Relaxed structures from a DFT study of a regular Al-O bond near the interface of Al2O3 on Ga-terminated GaAs(001)

They can include metastable forms and reference structures, such as a clean host or a free molecule. Learned potentials proposed many of the starting structures, and made any amorphous part.

A reaction's end (Al56As48Ga56H4O96), relaxed in HSE06:
260
Lattice="11.3358 0 0 0 11.3358 0 -0.0466 0.1965 31.2178" pbc="T T T"
Ga 8.671 8.701 0.149
Ga 8.167 2.741 0.239
O 1.74 4.083 0.232
Ga 2.578 8.822 0.227
Ga 5.806 5.492 0.309
Ga 0.138 11.252 0.318
Ga 5.266 0.469 0.477
Ga 2.863 2.903 0.973
As 9.814 4.288 1.38
As 1.259 7.148 1.468
As 7.069 7.261 1.478
As 4.106 10.053 1.706
As 9.898 10.051 1.742
As 1.34 1.333 1.923
As 6.967 1.46 1.865
As 4.375 4.44 1.951
Ga 8.46 5.736 2.913
Ga 11.218 2.965 2.992
Ga 2.694 5.84 3.031
Ga 5.612 8.598 2.999
Ga 11.297 8.524 3.053
Ga 8.448 0.039 3.192
Ga 5.704 2.961 3.329
Ga 2.788 11.342 3.302
As 9.849 7.115 4.45
As 9.846 1.555 4.508
As 1.33 4.344 4.452
As 4.164 7.22 4.463
As 6.999 9.951 4.532
As 4.208 1.503 4.619
As 7.138 4.428 4.572
As 1.323 9.915 4.588
Ga 11.258 0.091 5.916
Ga 2.737 2.94 5.942
Ga 11.27 5.741 5.91
Ga 5.59 5.795 5.897
Ga 8.443 8.527 5.914
Ga 5.627 0.067 5.99
Ga 8.475 2.941 5.98
Ga 2.785 8.567 5.983
As 4.19 4.359 7.33
As 9.85 9.988 7.325
As 1.338 1.492 7.361
As 7.042 1.514 7.377
As 9.886 4.338 7.388
As 1.35 7.147 7.366
As 7.006 7.161 7.368
As 4.19 9.995 7.392
Ga 2.761 0.076 8.792
Ga 8.46 0.07 8.764
Ga 5.591 2.931 8.77
Ga 11.271 2.902 8.799
Ga 8.425 5.729 8.78
Ga 2.785 5.755 8.778
Ga 5.609 8.586 8.804
Ga 11.274 8.593 8.774
As 4.188 1.497 10.19
As 9.854 1.471 10.219
As 1.373 4.324 10.172
As 7.008 4.325 10.224
As 4.176 7.184 10.223
As 9.837 7.168 10.175
As 1.354 9.993 10.235
As 7.045 10.01 10.19
Ga 5.626 0.084 11.598
Ga 2.758 2.904 11.597
Ga 8.396 2.853 11.636
Ga 5.605 5.782 11.636
Ga 11.291 5.758 11.553
Ga 8.429 8.572 11.612
Ga 11.283 0.085 11.664
Ga 2.768 8.581 11.693
As 9.886 4.305 12.93
As 4.158 4.336 12.987
As 9.873 9.94 13.043
As 1.372 1.526 13.073
As 6.981 1.451 13.116
As 1.321 7.111 13.063
As 6.98 7.24 13.077
As 4.25 10.031 13.053
Ga 8.498 5.752 14.27
Ga 2.888 0.162 14.455
Ga 5.505 2.951 14.451
Ga 11.254 2.973 14.453
Ga 2.762 5.683 14.469
Ga 11.304 8.577 14.511
Ga 8.402 11.256 14.466
Ga 5.53 8.609 14.619
As 9.838 1.419 15.746
As 7.016 4.456 15.662
As 9.826 7.051 15.847
As 1.581 9.96 15.79
As 3.971 7.199 15.908
As 4.105 1.659 16.018
As 1.328 4.304 15.982
As 7.064 9.965 16.122
Ga 8.175 2.781 16.877
Ga 0.213 0.172 16.982
Ga 5.573 5.838 17.076
Ga 5.792 0.429 17.278
Ga 0.162 5.994 17.351
Ga 8.184 8.017 17.376
Ga 2.34 2.714 17.638
Ga 2.614 8.604 17.717
O 0.89 7.699 17.92
O 6.947 1.86 17.985
H 4.978 4.744 18.036
O 6.631 7.165 17.972
O 1.256 1.217 18.197
O 9.354 3.313 18.314
O 11.105 10.391 18.434
H 9.622 2.377 18.516
O 4.283 8.409 18.66
O 4.748 11.249 18.717
Al 11.068 8.682 18.843
O 9.403 7.961 18.873
H 9.452 11.425 18.882
O 2.808 3.891 19.017
O 11.277 5.187 18.99
O 2.287 9.969 19.237
O 9.189 0.91 19.312
Al 5.773 7.66 19.558
Al 1.096 11.278 19.601
Al 7.513 2.24 19.711
Al 3.988 9.75 19.83
Al 10.08 4.047 19.87
O 6.411 3.789 20.027
Al 4.378 4.054 20.081
Al 1.401 4.78 20.141
Al 5.107 0.781 20.161
O 4.906 6.02 20.225
O 1.895 6.61 20.324
O 0.328 3.195 20.352
O 7.239 6.985 20.435
O 6.025 9.356 20.442
O 6.792 0.752 20.451
Al 8.87 7.59 20.614
O 11.275 8.581 20.609
O 4.337 2.265 20.733
O 8.918 2.757 20.722
Al 7.138 5.256 20.787
O 9.019 5.267 20.762
O 11.001 11.249 20.848
O 1.88 0.944 20.954
Al 9.677 1.167 21.084
Al 3.474 6.675 21.079
O 8.714 9.319 21.084
O 3.861 8.42 21.179
Al 7.336 10.476 21.207
O 4.196 11.019 21.222
O 3.062 4.66 21.296
Al 0.576 7.096 21.424
O 0.228 5.321 21.628
Al 10.346 9.821 21.624
Al 0.863 2.19 21.655
Al 3.343 1.245 21.877
O 8.617 0.22 22.142
O 9.87 7.205 22.154
Al 5.033 9.276 22.266
Al 9.949 5.365 22.444
O 10.719 1.839 22.52
O 6.736 5.216 22.514
O 2.165 2.717 22.804
O 6.49 10.328 22.847
O 3.566 6.551 22.939
Al 3.001 4.462 23.05
O 1.081 7.691 23.022
O 6.048 7.882 23.061
O 6.693 2.124 23.248
O 9.029 3.948 23.299
Al 5.399 6.197 23.354
O 10.741 9.66 23.357
O 4 0.872 23.483
Al 7.238 3.811 23.488
O 4.641 4.371 23.64
O 3.739 9.406 23.616
Al 7.708 0.354 23.697
Al 10.681 7.662 23.844
Al 2.665 7.923 23.809
Al 9.837 2.479 23.887
O 10.67 5.865 24.056
Al 7.156 8.872 24.104
O 1.494 0.678 24.253
Al 5.37 1.626 24.279
O 2.03 4.423 24.549
Al 0.383 10.663 24.471
Al 3.093 10.899 24.46
Al 1.525 2.557 24.597
O 8.271 10.207 24.554
O 8.766 7.824 24.721
O 8.777 1.424 24.778
O 11.148 3.082 24.89
O 1.775 9.694 25.019
O 6.839 4.226 25.141
O 5.317 6.286 25.102
O 6.452 0.498 25.193
Al 5.032 4.454 25.429
Al 10.869 4.788 25.384
O 4.715 2.647 25.531
O 2.324 7.181 25.477
Al 9.492 9.395 25.508
O 11.032 8.191 25.59
O 6.135 8.963 25.636
O 10.619 10.79 25.828
O 4.003 11.396 25.939
Al 2.241 5.452 26.004
Al 1.345 8.471 26.236
O 9.402 5.131 26.326
Al 7.814 1.155 26.373
O 2.027 2.289 26.356
Al 5.875 7.341 26.357
Al 5.667 10.535 26.368
Al 8.971 7.11 26.502
Al 3.712 1.732 26.591
O 3.75 4.866 26.637
Al 7.624 4.572 26.701
O 0.629 5.204 26.725
O 7.356 6.509 26.838
O 7.931 2.778 27.012
O 8.893 8.926 27.108
O 4.62 7.242 27.587
Al 10.545 11.085 27.556
O 6.691 11.504 27.598
O 9.082 0.688 27.78
Al 0.866 2.296 27.763
O 6.043 4.529 27.763
O 2.098 9.023 27.756
O 4.843 9.844 27.845
O 0.704 0.556 28.025
O 10.678 3.156 27.974
O 9.961 6.917 27.988
Al 10.408 5.17 28.074
O 4.348 1.683 28.211
Al 4.5 5.542 28.246
Al 9.017 2.647 28.401
Al 3.756 8.549 28.39
O 11.021 9.702 28.516
O 8.619 4.507 28.715
Al 9.673 8.548 28.759
Al 4.838 11.324 28.757
Al 1.433 10.357 28.916
O 1.865 2.836 29.105
O 3.029 5.382 29.103
Al 7.698 11.459 29.195
Al 6.944 4.851 29.257
O 3.031 11.292 29.282
Al 3.136 1.716 29.523
O 0.096 5.335 29.57
O 5.68 6.015 29.716
O 8.43 9.851 29.711
Al 1.714 4.573 29.777
O 8.298 1.848 29.859
O 3.52 8.483 30.065
O 6.014 11.459 30.071
H 10.774 0.965 30.408
O 9.788 7.725 30.462
O 1.188 10.152 30.702
O 6.915 4.223 30.897
O 3.932 1.964 31.05
Ga 10.859 6.254 31.123
